Relaxed surfaces of ScTi3B6C (R3m)

Miller indices refer to the conventional cell with roughly a = 3.1 Å, c = 37.5 Å. A slab's termination, or an adsorbate's site, needn't be the most stable one. Unless it was free, the lattice is the bulk crystal's, which may come from another functional.

A (0001) slab (12 B, 2 C, 2 Sc and 6 Ti atoms), relaxed in r2SCAN with the first 8 atoms held:
22
Lattice="3.0595 0 0 0 5.2992 0 0 0 27.3997" pbc="T T F"
B 1.53 0.883 12.431
B 0 3.533 12.431
B 0 1.766 12.469
B 1.53 4.416 12.469
Ti 0 0 14.119
Ti 1.53 2.65 14.119
C 1.53 0.883 15.317
C 0 3.533 15.317
Sc 0 0 7.593
B 1.53 0.908 9.234
B 1.53 4.391 9.242
B 0 1.775 9.262
B 0 3.525 9.257
Ti 0 0.003 10.841
Ti 1.53 2.647 10.853
Ti 0 1.751 16.509
Ti 1.53 4.424 16.494
B 0 5.285 18.147
B 1.53 0.846 18.206
B 1.53 2.685 18.165
B 0 3.542 18.174
Sc 0 1.759 19.796

A (0001) slab (6 B, 1 C, 1 Sc and 3 Ti atoms), relaxed in r2SCAN with the first 5 atoms held:
11
Lattice="3.0595 0 0 -1.5297 2.6496 0 0 0 25.6082" pbc="T T F"
B 0 0 10.639
B 1.53 0.883 10.678
Ti 0 1.766 12.328
C 0 0 13.526
Ti 1.53 0.883 14.705
B 0 0 7.526
B 1.53 0.883 7.535
Ti 0 1.766 9.01
B 0 0 16.409
B 0 1.766 16.368
Sc 1.53 0.883 18.118

A (0 1 -1 11) slab (30 B, 5 C, 5 Sc and 15 Ti atoms), relaxed in r2SCAN with the first 14 atoms held:
55
Lattice="3.0595 0 0 1.5297 15.8312 0 0 0 24.0768" pbc="T T F"
B 1.53 1.285 10.351
B 3.059 4.375 11.634
B 1.53 0.206 11.75
B 1.53 11.6 11.656
Ti 1.53 6.22 11.949
Ti 3.059 2.017 12.038
C 3.059 7.708 11.987
Ti 1.53 9.181 12.014
Sc 3.059 13.533 12.041
B 1.53 3.802 12.308
B 3.059 11.033 12.334
B 1.53 15.49 12.443
B 1.53 2.749 13.726
B 3.059 9.974 13.748
B 3.059 7.665 7.593
B 1.53 14.869 7.609
Sc 1.53 0.955 7.735
B 1.53 3.587 7.721
C 3.059 10.969 7.726
Ti 1.53 9.456 7.809
Ti 3.059 5.238 7.89
Ti 1.53 12.397 7.931
B 1.53 7.06 8.029
B 3.059 14.315 8.1
B 3.059 2.964 8.24
B 1.53 5.99 9.531
B 3.059 1.822 9.627
B 3.059 13.214 9.557
Ti 3.059 7.839 9.882
C 1.53 9.318 9.889
Ti 3.059 10.803 9.946
Ti 1.53 3.622 9.986
Sc 1.53 15.166 9.972
B 3.059 5.423 10.206
B 1.53 12.637 10.225
B 1.53 14.425 13.848
Ti 3.059 4.589 14.007
Ti 1.53 0.413 14.076
C 1.53 6.08 14.076
Ti 3.059 7.562 14.094
Sc 1.53 11.903 14.113
B 3.059 2.178 14.401
B 1.53 9.415 14.453
B 3.059 13.9 14.551
B 3.059 1.1 15.856
B 1.53 8.307 15.906
Ti 1.53 3.013 16.025
B 3.059 12.776 16.008
C 3.059 4.43 16.245
Ti 1.53 5.932 16.155
Ti 1.53 14.652 16.167
Sc 3.059 10.278 16.331
B 1.53 0.51 16.379
B 3.059 7.696 16.362
B 1.53 12.212 16.469

A (01-18) slab (30 B, 5 C, 5 Sc and 15 Ti atoms), relaxed in r2SCAN with the first 22 atoms held:
55
Lattice="3.0595 0 0 0 14.3584 0 0 0 26.644" pbc="T T F"
B 1.53 4.302 11.509
Ti 0 6.135 11.531
B 1.53 7.941 11.537
B 0 14.256 12.063
Sc 1.53 1.867 12.162
B 0 3.861 12.274
Ti 0 11.916 12.769
B 1.53 13.794 12.816
C 1.53 10.454 12.958
B 1.53 7.105 13.094
Ti 0 8.976 13.137
B 0 2.998 13.815
Ti 1.53 4.831 13.837
B 0 6.637 13.844
B 1.53 12.953 14.37
Sc 0 0.563 14.468
B 1.53 2.557 14.581
Ti 1.53 10.612 15.076
B 0 12.49 15.123
C 0 9.15 15.264
B 0 5.801 15.4
Ti 1.53 7.673 15.443
Sc 1.53 4.422 7.509
B 0 2.564 7.589
B 1.53 2.067 8.163
Ti 0 0.138 8.266
C 1.53 13.056 8.262
B 1.53 9.757 8.611
Ti 0 11.575 8.572
B 0 9.224 9.127
B 0 5.602 9.185
Ti 1.53 7.442 9.281
B 1.53 1.189 9.751
Sc 0 3.185 9.896
B 1.53 5.17 9.933
B 0 0.715 10.496
Ti 1.53 13.218 10.488
C 0 11.737 10.646
B 0 8.401 10.783
Ti 1.53 10.273 10.853
B 1.53 1.706 16.145
Ti 0 3.55 16.097
B 1.53 5.358 16.144
B 0 11.593 16.724
B 0 1.286 16.927
Sc 1.53 13.549 16.863
B 1.53 11.064 17.277
Ti 0 9.324 17.351
Ti 0 6.436 17.64
B 1.53 4.575 17.738
C 1.53 7.859 17.661
Ti 1.53 2.45 18.398
B 0 4.102 18.351
B 0 0.514 18.611
B 1.53 0.287 19.034

A (01-15) slab (30 B, 5 C, 5 Sc and 15 Ti atoms), relaxed in r2SCAN with the first 27 atoms held:
55
Lattice="3.0595 0 0 1.5297 13.2568 0 0 0 29.4079" pbc="T T F"
Ti 3.059 10.075 11.924
B 3.059 4.888 11.965
Sc 1.53 2.905 12.201
B 1.53 8.225 12.207
B 3.059 0.949 12.447
B 3.059 7.895 13.027
B 1.53 0.624 13.269
Ti 1.53 6.115 13.335
Ti 1.53 12.023 13.549
B 3.059 4.306 13.633
C 3.059 10.617 13.989
Ti 1.53 9.193 14.422
B 1.53 4.005 14.463
Sc 3.059 2.022 14.699
B 3.059 7.343 14.705
B 1.53 0.066 14.945
B 1.53 7.012 15.525
Ti 3.059 5.233 15.833
B 1.53 12.999 15.767
Ti 3.059 11.14 16.047
B 1.53 3.423 16.131
C 1.53 9.734 16.487
Ti 3.059 8.31 16.921
B 3.059 3.123 16.961
Sc 1.53 1.139 17.197
B 1.53 6.46 17.204
B 1.53 12.44 17.443
B 3.059 2.445 7.709
B 1.53 2.344 8.167
Ti 3.059 0.399 8.692
C 3.059 12.28 8.916
Ti 1.53 10.902 9.482
Sc 3.059 3.855 9.677
B 3.059 9.146 9.831
B 1.53 1.856 9.934
B 1.53 8.719 10.437
B 3.059 1.504 10.753
Ti 3.059 6.998 10.917
B 1.53 5.194 11.143
Ti 3.059 12.911 11.07
C 1.53 11.476 11.488
B 3.059 6.146 18.019
B 3.059 12.115 18.239
Ti 1.53 4.353 18.287
Ti 1.53 10.246 18.514
B 3.059 2.538 18.635
C 3.059 8.888 19.061
Ti 1.53 7.456 19.294
B 1.53 2.241 19.471
Sc 3.059 0.197 19.713
B 3.059 5.641 19.742
B 1.53 5.266 20.419
Ti 3.059 3.621 20.732
B 1.53 1.722 21.24
B 3.059 1.572 21.688
